Relaxed structures from a DFT study of interstitial Ni at the Ga core of the 30° Shockley partial in GaAs (F-43m)

They can include metastable forms and reference structures, such as a clean host or a free molecule. Learned potentials proposed many of the starting structures, and made any amorphous part.

The defect in the dipole's cell (As288Ga288Ni, charge +2), relaxed in r2SCAN:
577
Lattice="21.4436 -19.6645 0.9696 20.3312 19.6645 -0.8532 0 0 16.0337" pbc="T T T"
As 12.494 9.404 -0.362
Ga 14.823 10.224 -0.251
Ga 28.718 10.228 -0.274
As 17.197 6.132 -0.184
Ga 26.447 6.947 -0.181
As 19.488 9.396 -0.168
As 26.423 9.393 -0.198
Ga 21.803 10.208 -0.156
As 14.845 12.695 -0.242
Ga 17.181 13.492 -0.153
Ga 24.113 13.477 -0.151
As 21.91 2.851 -0.059
Ga 17.263 3.681 -0.113
Ga 24.208 3.675 -0.073
As 24.148 6.124 -0.138
Ga 19.515 6.942 -0.147
As 21.803 12.662 -0.129
As 24.135 15.931 -0.083
As 17.242 15.951 -0.079
Ga 19.578 16.781 -0.04
As 12.971 -0.456 0.145
Ga 15.217 0.414 0.058
Ga 22.026 0.401 0.058
Ga 12.988 -2.916 0.289
Ga 26.846 -2.872 0.26
As 29.289 -6.948 0.408
As 31.641 -3.606 0.42
Ga 10.728 -6.3 0.473
Ga 31.617 -6.094 0.502
As 10.757 -3.893 0.477
As 8.391 -7.005 0.6
Ga 6.099 -2.903 0.718
Ga 33.996 -2.798 0.822
As 6.138 -0.43 0.854
Ga 3.901 0.442 0.956
As 41.205 -0.419 1.073
Ga 38.917 0.425 1.13
As 34.133 -0.347 1.215
As 4.224 2.883 1.2
Ga 6.586 3.683 1.266
As 6.638 6.14 1.37
Ga 34.487 3.782 1.514
As 34.529 6.213 1.54
Ga 8.983 6.921 1.559
Ga 11.327 10.24 1.617
As 11.429 2.807 1.684
As 32.195 3.015 1.732
As 13.69 6.128 1.721
Ga 29.89 7.024 1.719
As 29.888 9.454 1.715
As 9.58 -0.621 1.764
Ga 13.745 3.672 1.8
As 27.614 6.144 1.817
Ga 16.016 6.946 1.8
As 15.998 9.404 1.766
As 22.959 9.391 1.847
Ga 18.323 10.214 1.83
Ga 25.267 10.205 1.815
As 25.26 12.655 1.837
As 18.437 2.858 1.918
As 25.372 2.856 1.939
Ga 20.747 3.673 1.935
Ga 27.657 3.694 1.901
As 20.68 6.125 1.869
Ga 22.99 6.939 1.867
As 18.336 12.672 1.854
Ga 20.657 13.488 1.882
Ga 23.024 16.774 1.948
As 30.034 -0.413 2.005
As 20.706 15.944 1.957
As 16.283 -0.413 2.119
As 23.205 -0.423 2.071
Ga 11.765 0.394 2.077
Ga 18.582 0.41 2.079
Ga 25.493 0.404 2.053
As 18.734 -16.781 2.201
Ga 21.05 -15.951 2.167
As 21.11 -13.498 2.248
As 21.04 -3.685 2.197
Ga 16.411 -2.865 2.22
Ga 23.349 -2.874 2.204
Ga 16.505 -12.651 2.314
Ga 23.432 -12.683 2.26
As 16.504 -10.207 2.336
As 23.45 -10.228 2.29
Ga 18.815 -9.397 2.292
Ga 25.775 -9.42 2.335
As 25.764 -6.962 2.312
As 18.789 -6.948 2.276
Ga 21.101 -6.137 2.262
As 14.118 -3.699 2.309
As 28.044 -3.689 2.299
Ga 30.359 -2.836 2.339
Ga 14.157 -6.15 2.354
Ga 28.088 -6.148 2.385
Ga 9.554 -3.008 2.408
Ga 32.16 0.663 2.375
As 30.449 -10.266 2.486
Ga 11.874 -9.426 2.475
As 11.861 -6.988 2.499
As 32.792 -6.945 2.535
Ga 7.232 -6.203 2.621
Ga 35.131 -6.155 2.729
As 7.249 -3.758 2.67
Ga 7.489 0.412 2.744
As 35.191 -3.693 2.794
Ga 37.546 -2.888 2.907
As 2.829 -0.425 2.961
Ga 0.549 0.424 3.01
As 37.786 -0.432 3.113
Ga 35.511 0.383 3.166
As 7.796 2.824 3.26
As 35.626 2.865 3.443
Ga 10.171 3.581 3.61
As 10.163 6.065 3.595
Ga 33.378 7.009 3.566
As 12.494 9.396 3.647
Ga 31.077 3.857 3.749
As 31.054 6.267 3.71
Ga 12.492 6.922 3.7
Ga 28.733 10.227 3.743
As 14.928 2.854 3.848
As 17.188 6.129 3.824
Ga 26.459 6.955 3.827
As 19.485 9.397 3.839
As 26.43 9.403 3.812
Ga 14.826 10.206 3.76
As 14.85 12.668 3.771
As 28.844 2.861 3.878
Ga 17.253 3.674 3.899
Ga 24.221 3.675 3.939
As 24.158 6.127 3.873
Ga 19.508 6.942 3.862
Ga 21.802 10.213 3.852
As 21.811 12.67 3.878
Ga 17.179 13.482 3.862
Ga 24.125 13.489 3.857
As 17.237 15.94 3.94
As 24.175 15.947 3.924
Ga 28.909 0.383 4.031
As 21.921 2.855 3.953
Ga 19.566 16.773 3.975
As 19.77 -0.415 4.079
As 26.63 -0.426 4.086
Ga 15.059 0.411 4.091
Ga 22.063 0.405 4.069
As 22.188 -16.781 4.163
Ga 24.519 -15.952 4.179
Ga 17.588 -15.948 4.222
As 17.579 -3.686 4.222
As 24.528 -3.695 4.229
Ga 19.88 -2.866 4.193
As 12.734 -0.435 4.2
As 17.646 -13.494 4.295
As 24.586 -13.498 4.266
Ga 19.958 -12.675 4.261
Ga 26.919 -12.69 4.332
As 19.968 -10.221 4.292
Ga 22.286 -9.409 4.291
As 15.329 -6.956 4.342
As 22.265 -6.955 4.274
Ga 17.633 -6.136 4.282
Ga 24.585 -6.149 4.3
Ga 12.94 -2.882 4.301
Ga 26.841 -2.873 4.267
As 13.051 -10.226 4.442
As 26.95 -10.228 4.353
Ga 15.352 -9.4 4.353
As 29.295 -6.943 4.411
As 31.656 -3.596 4.4
Ga 29.284 -9.419 4.462
Ga 10.668 -6.133 4.49
Ga 31.624 -6.084 4.499
As 10.635 -3.657 4.501
As 8.383 -6.991 4.615
Ga 6.166 -2.903 4.721
Ga 34.041 -2.867 4.803
As 6.408 -0.44 4.815
Ga 4.082 0.416 4.932
Ga 32.261 0.64 4.868
As 41.165 -0.427 5.104
As 34.395 -0.445 5.179
Ga 38.891 0.422 5.159
As 4.247 2.871 5.198
Ga 6.598 3.672 5.26
As 6.646 6.133 5.366
Ga 34.526 3.773 5.466
As 34.543 6.207 5.539
Ga 8.987 6.92 5.559
Ga 11.325 10.239 5.622
As 11.386 2.783 5.715
As 32.257 2.955 5.675
As 13.677 6.11 5.735
Ga 29.908 6.994 5.745
As 29.895 9.433 5.737
Ga 13.724 3.647 5.818
As 27.622 6.139 5.826
Ga 16.007 6.934 5.813
As 15.994 9.393 5.781
Ga 18.32 10.207 5.84
Ga 25.262 10.202 5.823
As 18.438 2.86 5.922
Ga 20.746 3.675 5.939
Ga 27.684 3.688 5.865
As 20.678 6.126 5.875
Ga 22.987 6.94 5.87
As 22.955 9.391 5.854
As 18.338 12.665 5.865
As 25.253 12.65 5.851
Ga 20.659 13.486 5.889
Ga 23.03 16.781 5.946
As 30.264 -0.361 5.985
As 25.392 2.855 5.951
As 20.712 15.943 5.961
As 16.303 -0.419 6.066
As 23.212 -0.42 6.1
Ga 18.593 0.411 6.051
Ga 25.506 0.403 6.083
As 18.727 -16.782 6.206
Ga 21.044 -15.948 6.177
As 21.043 -3.683 6.212
Ga 16.412 -2.87 6.213
Ga 23.353 -2.872 6.215
As 21.108 -13.495 6.256
Ga 16.514 -12.651 6.313
Ga 23.429 -12.675 6.269
As 16.508 -10.206 6.347
As 23.452 -10.22 6.298
Ga 18.819 -9.396 6.302
Ga 25.779 -9.412 6.345
As 25.774 -6.952 6.318
As 18.791 -6.946 6.29
Ga 14.161 -6.155 6.347
Ga 21.103 -6.135 6.273
As 14.119 -3.705 6.287
As 28.073 -3.67 6.295
Ga 30.394 -2.803 6.319
Ga 11.626 0.383 6.273
Ga 11.873 -9.428 6.442
As 11.863 -6.992 6.438
Ga 28.101 -6.134 6.386
As 30.449 -10.269 6.491
As 32.787 -6.949 6.539
Ga 7.224 -6.211 6.641
Ga 9.521 -3.006 6.626
Ga 35.135 -6.188 6.739
As 7.222 -3.773 6.716
As 35.197 -3.735 6.801
Ga 37.538 -2.893 6.923
As 2.862 -0.417 6.911
Ga 7.347 0.432 6.945
Ga 0.574 0.423 6.981
As 37.75 -0.43 7.155
Ga 35.487 0.452 7.17
As 9.514 -0.614 7.255
As 7.758 2.85 7.287
As 35.625 2.904 7.446
Ga 10.148 3.599 7.632
As 10.154 6.077 7.607
Ga 33.379 7.026 7.552
Ga 31.112 3.702 7.708
As 31.097 6.16 7.722
Ga 12.488 6.926 7.709
As 12.492 9.4 7.654
Ga 28.721 10.223 7.744
As 17.193 6.134 7.834
Ga 26.45 6.944 7.828
As 26.423 9.392 7.817
Ga 14.827 10.206 7.776
As 14.851 12.669 7.791
As 14.948 2.852 7.855
As 28.842 2.875 7.892
Ga 17.259 3.683 7.904
Ga 24.214 3.675 7.937
As 24.149 6.125 7.878
Ga 19.511 6.944 7.87
As 19.484 9.397 7.85
Ga 21.799 10.21 7.861
As 21.801 12.664 7.889
Ga 17.183 13.481 7.871
Ga 24.111 13.479 7.867
As 17.246 15.942 7.949
As 24.134 15.932 7.937
Ga 29.045 0.437 7.964
As 21.914 2.853 7.957
Ga 19.581 16.775 7.985
As 19.729 -0.413 8.091
As 26.741 -0.415 8.076
Ga 15.214 0.414 8.075
Ga 22.029 0.402 8.077
As 22.193 -16.783 8.164
Ga 24.525 -15.956 8.179
Ga 17.601 -15.941 8.229
As 17.563 -3.681 8.231
As 24.545 -3.684 8.234
Ga 19.868 -2.863 8.2
As 12.968 -0.456 8.161
As 17.65 -13.489 8.302
As 24.588 -13.502 8.267
Ga 19.964 -12.671 8.27
Ga 26.923 -12.702 8.334
As 19.975 -10.218 8.3
Ga 22.292 -9.405 8.3
As 22.275 -6.95 8.282
Ga 17.622 -6.132 8.291
Ga 24.595 -6.141 8.306
Ga 12.987 -2.916 8.306
Ga 26.864 -2.868 8.262
As 13.028 -10.199 8.444
As 26.949 -10.238 8.359
Ga 15.343 -9.399 8.359
As 15.315 -6.951 8.353
As 29.287 -6.953 8.418
As 31.628 -3.619 8.404
Ga 29.281 -9.428 8.469
Ga 10.727 -6.3 8.489
Ga 31.613 -6.104 8.507
As 10.755 -3.893 8.494
As 8.391 -7.009 8.619
Ga 6.098 -2.9 8.736
Ga 34.003 -2.93 8.778
As 6.136 -0.427 8.875
Ga 3.899 0.443 8.979
As 34.247 -0.484 9.059
As 41.213 -0.424 9.11
Ga 38.928 0.415 9.157
As 4.221 2.883 9.217
Ga 6.584 3.683 9.283
As 6.636 6.14 9.386
Ga 34.564 3.835 9.472
As 34.54 6.253 9.537
Ga 8.982 6.92 9.576
Ga 11.325 10.236 9.633
As 11.428 2.807 9.701
As 13.689 6.128 9.739
Ga 29.907 6.993 9.714
As 29.894 9.431 9.724
As 9.58 -0.621 9.78
As 32.293 2.985 9.83
Ga 13.743 3.672 9.817
As 27.62 6.143 9.826
Ga 16.015 6.944 9.823
As 15.998 9.402 9.796
Ga 25.265 10.205 9.828
As 18.433 2.858 9.932
As 25.381 2.855 9.947
Ga 20.743 3.674 9.946
Ga 27.663 3.696 9.885
As 20.677 6.125 9.883
Ga 22.986 6.941 9.879
As 22.957 9.392 9.862
Ga 18.322 10.212 9.851
As 18.336 12.67 9.879
As 25.26 12.655 9.852
Ga 20.657 13.486 9.903
Ga 25.525 0.404 10.046
As 20.707 15.942 9.981
Ga 23.025 16.774 9.969
As 16.279 -0.414 10.134
As 23.227 -0.42 10.079
As 30.122 -0.426 10.071
Ga 11.764 0.395 10.095
Ga 18.576 0.41 10.092
Ga 32.307 0.553 10.059
As 18.735 -16.787 10.212
Ga 21.055 -15.951 10.186
As 21.047 -3.681 10.212
Ga 16.41 -2.865 10.236
Ga 23.358 -2.871 10.216
As 21.11 -13.498 10.265
Ga 23.433 -12.683 10.277
Ga 16.524 -12.642 10.318
As 23.452 -10.226 10.307
Ga 18.822 -9.392 10.306
As 25.768 -6.96 10.327
As 18.794 -6.943 10.292
Ga 21.106 -6.133 10.277
As 14.117 -3.701 10.325
As 28.053 -3.688 10.308
As 16.512 -10.2 10.351
Ga 25.777 -9.419 10.352
Ga 14.156 -6.153 10.369
Ga 28.094 -6.151 10.397
Ga 9.554 -3.008 10.425
Ga 30.38 -2.874 10.353
As 30.446 -10.268 10.502
Ga 11.874 -9.43 10.485
As 11.86 -6.991 10.514
As 32.785 -6.95 10.549
Ga 7.231 -6.199 10.634
As 7.249 -3.756 10.686
Ga 35.126 -6.172 10.755
As 35.171 -3.703 10.812
Ga 7.491 0.413 10.762
Ga 37.528 -2.903 10.924
As 2.827 -0.425 10.988
Ga 0.546 0.423 11.042
Ga 35.493 0.401 11.021
As 37.748 -0.433 11.147
As 7.797 2.825 11.276
As 35.636 2.93 11.442
Ga 10.172 3.582 11.627
As 10.164 6.067 11.613
Ga 33.382 7.012 11.575
As 31.06 6.256 11.723
Ga 12.493 6.924 11.718
As 12.493 9.4 11.666
Ga 28.732 10.229 11.743
Ni 33.533 1.566 11.822
Ga 31.034 3.842 11.773
As 17.189 6.126 11.844
Ga 26.454 6.956 11.834
As 26.429 9.403 11.823
Ga 14.822 10.216 11.787
As 14.842 12.685 11.805
As 14.928 2.853 11.865
As 28.809 2.88 11.898
Ga 17.253 3.672 11.916
Ga 24.212 3.677 11.942
As 24.154 6.128 11.882
Ga 19.509 6.94 11.879
As 19.487 9.395 11.858
Ga 21.804 10.211 11.869
As 21.814 12.668 11.896
Ga 17.175 13.488 11.882
Ga 24.128 13.488 11.873
As 24.179 15.946 11.941
Ga 28.906 0.428 12.024
As 21.916 2.854 11.961
As 17.225 15.949 11.963
Ga 19.559 16.774 11.994
As 19.768 -0.417 12.087
As 26.643 -0.429 12.093
Ga 15.058 0.41 12.107
Ga 22.06 0.405 12.07
As 22.188 -16.782 12.183
Ga 24.52 -15.952 12.198
As 17.579 -3.687 12.237
As 24.534 -3.692 12.245
Ga 19.88 -2.867 12.207
As 12.733 -0.435 12.216
Ga 17.658 -15.94 12.256
As 17.643 -13.488 12.314
As 24.585 -13.499 12.285
Ga 19.963 -12.672 12.279
Ga 26.919 -12.691 12.35
As 19.969 -10.219 12.309
Ga 22.288 -9.408 12.308
As 22.268 -6.953 12.291
Ga 17.633 -6.137 12.298
Ga 24.588 -6.148 12.317
Ga 12.94 -2.883 12.317
Ga 26.852 -2.881 12.28
As 26.948 -10.23 12.371
Ga 15.353 -9.402 12.368
As 15.328 -6.957 12.358
As 29.288 -6.948 12.431
As 31.624 -3.616 12.426
As 13.048 -10.226 12.456
Ga 29.282 -9.424 12.48
Ga 10.669 -6.136 12.505
Ga 31.619 -6.109 12.521
As 10.636 -3.659 12.517
As 8.383 -6.991 12.623
Ga 6.168 -2.903 12.738
Ga 33.976 -2.844 12.785
As 6.413 -0.44 12.832
Ga 4.088 0.416 12.95
As 41.131 -0.423 13.125
As 34.259 -0.352 13.173
Ga 38.848 0.43 13.204
As 4.251 2.872 13.215
Ga 6.601 3.674 13.277
As 6.648 6.135 13.383
Ga 32.085 0.68 13.5
Ga 34.533 3.799 13.519
As 34.529 6.227 13.563
Ga 8.989 6.923 13.577
Ga 11.328 10.244 13.642
As 11.388 2.784 13.732
Ga 29.891 7.018 13.746
As 29.888 9.45 13.739
As 32.206 3.076 13.771
Ga 13.725 3.647 13.835
As 13.678 6.111 13.752
As 27.609 6.151 13.837
Ga 16.008 6.935 13.831
As 15.996 9.396 13.799
Ga 25.265 10.2 13.838
As 18.44 2.857 13.938
Ga 27.641 3.705 13.895
As 20.68 6.124 13.89
Ga 22.989 6.938 13.886
As 22.958 9.388 13.87
Ga 18.322 10.209 13.857
As 25.255 12.648 13.867
As 18.339 12.668 13.881
Ga 20.66 13.486 13.905
As 25.363 2.856 13.957
Ga 20.747 3.673 13.954
As 20.712 15.944 13.975
Ga 23.031 16.78 13.96
As 16.304 -0.42 14.081
As 23.194 -0.424 14.101
As 30.07 -0.426 14.067
Ga 18.595 0.409 14.064
Ga 25.478 0.406 14.082
Ga 21.055 -15.946 14.201
As 21.04 -3.686 14.226
Ga 16.412 -2.87 14.229
Ga 23.35 -2.875 14.23
As 18.733 -16.782 14.251
As 21.105 -13.494 14.276
Ga 23.428 -12.675 14.288
Ga 16.512 -12.649 14.338
As 23.45 -10.221 14.316
Ga 18.817 -9.397 14.32
As 25.768 -6.957 14.338
As 18.789 -6.947 14.306
Ga 21.101 -6.138 14.289
As 14.119 -3.706 14.303
As 28.055 -3.681 14.325
Ga 11.628 0.384 14.291
As 16.505 -10.206 14.365
Ga 25.777 -9.416 14.363
Ga 14.162 -6.155 14.364
Ga 28.094 -6.147 14.411
Ga 30.39 -2.876 14.383
As 30.45 -10.264 14.509
Ga 11.874 -9.431 14.462
As 11.864 -6.995 14.455
As 32.785 -6.939 14.564
Ga 9.523 -3.007 14.642
Ga 7.226 -6.213 14.654
As 7.225 -3.774 14.731
Ga 35.115 -6.121 14.755
As 35.15 -3.633 14.829
Ga 37.516 -2.872 14.94
As 2.861 -0.417 14.921
Ga 0.573 0.423 14.99
Ga 7.351 0.433 14.961
As 37.661 -0.408 15.18
As 9.517 -0.615 15.272
Ga 35.384 0.502 15.303
As 7.76 2.851 15.304
As 35.608 2.935 15.501
Ga 10.151 3.6 15.649
As 10.156 6.079 15.624
Ga 33.369 7.022 15.599
As 31.055 6.236 15.733
Ga 12.49 6.928 15.726
Ga 31.023 3.811 15.83
As 14.951 2.851 15.872
As 28.787 2.895 15.903
Ga 28.912 0.455 16.05
As 19.727 -0.415 16.105
As 26.649 -0.422 16.09
As 22.199 -16.784 16.185
Ga 24.53 -15.955 16.196
As 17.562 -3.682 16.248
Ga 19.866 -2.865 16.217
Ga 17.596 -15.931 16.265
As 17.643 -13.483 16.327
As 24.59 -13.501 16.284
Ga 19.96 -12.671 16.291
As 19.971 -10.219 16.318
Ga 22.288 -9.407 16.318
As 22.269 -6.954 16.3
Ga 17.621 -6.133 16.309
Ga 24.588 -6.146 16.326
As 24.532 -3.691 16.254
Ga 26.925 -12.7 16.352
As 26.95 -10.236 16.377
Ga 15.341 -9.398 16.38
As 15.313 -6.95 16.37
As 13.028 -10.201 16.468
Ga 29.283 -9.424 16.488
